Relaxed structures: Fm-3m CaS(100) on I4/mmm Ca2ZnN2(001)

4 cells of CaS(100) on 5 of Ca2ZnN2(001), with [01-1] along [2-10]; the film is strained by −0.9% and −0.9% in the plane and +0.5% along its normal. The learned potential PET-MAD placed the film on the substrate, for up to three pairs of terminations. DFT then relaxed up to 6 Å on each side of the interface, with the rest of the substrate held and the rest of the film rigid, and the same atoms of each slab alone.

The interface (68 Ca, 40 N, 28 S and 20 Zn atoms), relaxed in r2SCAN+rVV10:
156
Lattice="3.5633 7.1265 0 -7.1265 3.5633 0 0 0 56" pbc="T T F"
Ca 0.001 0.002 6.521
Ca -3.562 3.565 6.521
Ca 0.001 3.565 6.521
Ca -3.562 7.128 6.521
Ca 0.001 7.128 6.521
N -1.784 1.784 6.763
N -5.347 5.347 6.763
N -1.784 5.347 6.763
N 1.78 5.347 6.763
N -1.784 8.911 6.763
Zn -1.78 1.784 8.59
Zn -5.344 5.347 8.59
Zn -1.78 5.347 8.59
Zn 1.783 5.347 8.59
Zn -1.78 8.91 8.59
N -1.779 1.78 10.409
N -5.343 5.343 10.409
N -1.779 5.343 10.409
N 1.784 5.343 10.409
N -1.779 8.906 10.409
Ca 0 -0.001 10.612
Ca -3.563 3.562 10.612
Ca 0 3.562 10.612
Ca -3.563 7.126 10.612
Ca 0 7.126 10.612
Ca -1.782 1.782 12.779
Ca -5.345 5.345 12.779
Ca -1.782 5.345 12.779
Ca 1.782 5.345 12.779
Ca -1.782 8.908 12.779
N 0 0 12.991
N -3.563 3.563 12.991
N 0 3.563 12.991
N -3.563 7.127 12.991
N 0 7.127 12.991
Zn 0 0 14.818
Zn -3.563 3.563 14.818
Zn 0 3.563 14.818
Zn -3.563 7.127 14.818
Zn 0 7.127 14.818
N 0 0 16.644
N -3.563 3.563 16.644
N 0 3.563 16.644
N -3.563 7.127 16.644
N 0 7.127 16.644
Ca -1.782 1.782 16.857
Ca -5.345 5.345 16.857
Ca -1.782 5.345 16.857
Ca 1.782 5.345 16.857
Ca -1.782 8.908 16.857
Ca 0 0 19.044
Ca -3.563 3.563 19.044
Ca 0 3.563 19.044
Ca -3.563 7.127 19.044
Ca 0 7.127 19.044
N -1.782 1.782 19.256
N -5.345 5.345 19.256
N -1.782 5.345 19.256
N 1.782 5.345 19.256
N -1.782 8.908 19.256
Zn -1.782 1.782 21.082
Zn -5.345 5.345 21.082
Zn -1.782 5.345 21.082
Zn 1.782 5.345 21.082
Zn -1.782 8.908 21.082
N -1.782 1.782 22.909
N -5.345 5.345 22.909
N -1.782 5.345 22.909
N 1.782 5.345 22.909
N -1.782 8.908 22.909
Ca 0 0 23.121
Ca -3.563 3.563 23.121
Ca 0 3.563 23.121
Ca -3.563 7.127 23.121
Ca 0 7.127 23.121
Ca -1.773 1.774 25.311
Ca -5.345 5.344 25.273
Ca 1.775 5.336 25.31
Ca -1.789 5.351 25.311
Ca -1.775 8.915 25.311
N -3.554 3.56 25.465
N -0.01 3.565 25.464
N -3.561 7.136 25.464
N -3.565 10.68 25.465
N 0 7.126 25.745
Zn -3.491 3.554 27.281
Zn -0.07 3.567 27.28
Zn -3.557 7.195 27.28
Zn -3.569 10.617 27.281
Zn 0.001 7.124 27.582
N -0.028 3.517 29.088
N -3.532 3.6 29.089
Ca -5.343 5.34 29.117
N -3.604 7.152 29.088
N -3.521 10.655 29.089
Ca -1.633 1.696 29.443
Ca 1.699 5.194 29.443
Ca -1.928 5.424 29.442
Ca -1.699 9.051 29.443
N 0 7.123 29.48
Ca -0.002 7.125 31.945
S -0.905 0.953 32.333
S -4.519 2.661 32.333
S 0.95 4.465 32.333
S -2.664 6.173 32.332
Ca -1.786 3.563 32.49
Ca -3.566 8.909 32.49
Ca -5.348 5.345 32.561
Ca -0.933 0.886 35.211
Ca -4.453 2.634 35.211
S -1.785 3.564 35.233
Ca 0.882 4.494 35.211
Ca -2.637 6.241 35.211
S -0.004 7.127 35.193
S -3.567 8.909 35.233
S -5.348 5.345 35.254
S -0.894 0.892 38.064
S -4.458 2.674 38.064
Ca -1.785 3.565 38.064
S 0.887 4.455 38.064
Ca -5.349 5.346 38.064
S -2.676 6.237 38.064
Ca -0.004 7.128 38.064
Ca -3.567 8.909 38.064
Ca -0.894 0.892 40.922
Ca -4.458 2.674 40.922
S -1.785 3.565 40.922
Ca 0.887 4.455 40.922
S -5.349 5.346 40.922
Ca -2.676 6.237 40.922
S -0.004 7.128 40.922
S -3.567 8.909 40.922
S -0.894 0.892 43.779
S -4.458 2.674 43.779
Ca -1.785 3.565 43.779
S 0.887 4.455 43.779
Ca -5.349 5.346 43.779
S -2.676 6.237 43.779
Ca -0.004 7.128 43.779
Ca -3.567 8.909 43.779
Ca -0.893 0.892 46.644
Ca -4.456 2.674 46.644
S -1.785 3.565 46.608
Ca 0.889 4.455 46.644
S -5.348 5.347 46.608
Ca -2.675 6.237 46.644
S -0.004 7.128 46.608
S -3.567 8.91 46.608
Ca -1.783 3.564 49.411
Ca -5.346 5.345 49.411
Ca -0.002 7.127 49.411
Ca -3.565 8.909 49.411
S -0.892 0.892 49.493
S -4.456 2.674 49.493
S 0.889 4.455 49.493
S -2.674 6.237 49.493

The strained slab of Fm-3m CaS(100) alone (28 Ca and 28 S atoms), relaxed in r2SCAN+rVV10:
56
Lattice="3.5633 7.1265 0 -7.1265 3.5633 0 0 0 30.24" pbc="T T F"
S -0.895 0.89 6.546
S -4.458 2.671 6.546
S 0.887 4.453 6.546
S -2.677 6.235 6.546
Ca -1.786 3.562 6.641
Ca -5.349 5.344 6.641
Ca -0.004 7.125 6.64
Ca -3.567 8.907 6.641
Ca -0.895 0.89 9.405
Ca -4.458 2.672 9.405
S -1.786 3.563 9.428
Ca 0.887 4.453 9.405
S -5.349 5.344 9.428
Ca -2.676 6.235 9.405
S -0.004 7.126 9.428
S -3.568 8.908 9.428
S -0.895 0.89 12.264
S -4.458 2.672 12.264
Ca -1.786 3.563 12.264
S 0.886 4.454 12.264
Ca -5.349 5.345 12.264
S -2.677 6.235 12.264
Ca -0.004 7.126 12.264
Ca -3.568 8.908 12.264
Ca -0.895 0.89 15.122
Ca -4.458 2.672 15.122
S -1.786 3.563 15.122
Ca 0.886 4.454 15.122
S -5.349 5.345 15.122
Ca -2.677 6.235 15.122
S -0.004 7.126 15.122
S -3.568 8.908 15.122
S -0.895 0.89 17.979
S -4.458 2.672 17.979
Ca -1.786 3.563 17.979
S 0.886 4.454 17.979
Ca -5.349 5.345 17.979
S -2.677 6.235 17.979
Ca -0.004 7.126 17.979
Ca -3.568 8.908 17.979
Ca -0.894 0.891 20.844
Ca -4.457 2.672 20.844
S -1.786 3.564 20.808
Ca 0.888 4.454 20.844
S -5.349 5.345 20.808
Ca -2.675 6.236 20.844
S -0.004 7.127 20.808
S -3.568 8.909 20.808
Ca -1.784 3.562 23.611
Ca -5.347 5.344 23.611
Ca -0.002 7.125 23.611
Ca -3.566 8.907 23.611
S -0.893 0.891 23.693
S -4.457 2.672 23.693
S 0.888 4.454 23.693
S -2.675 6.236 23.693
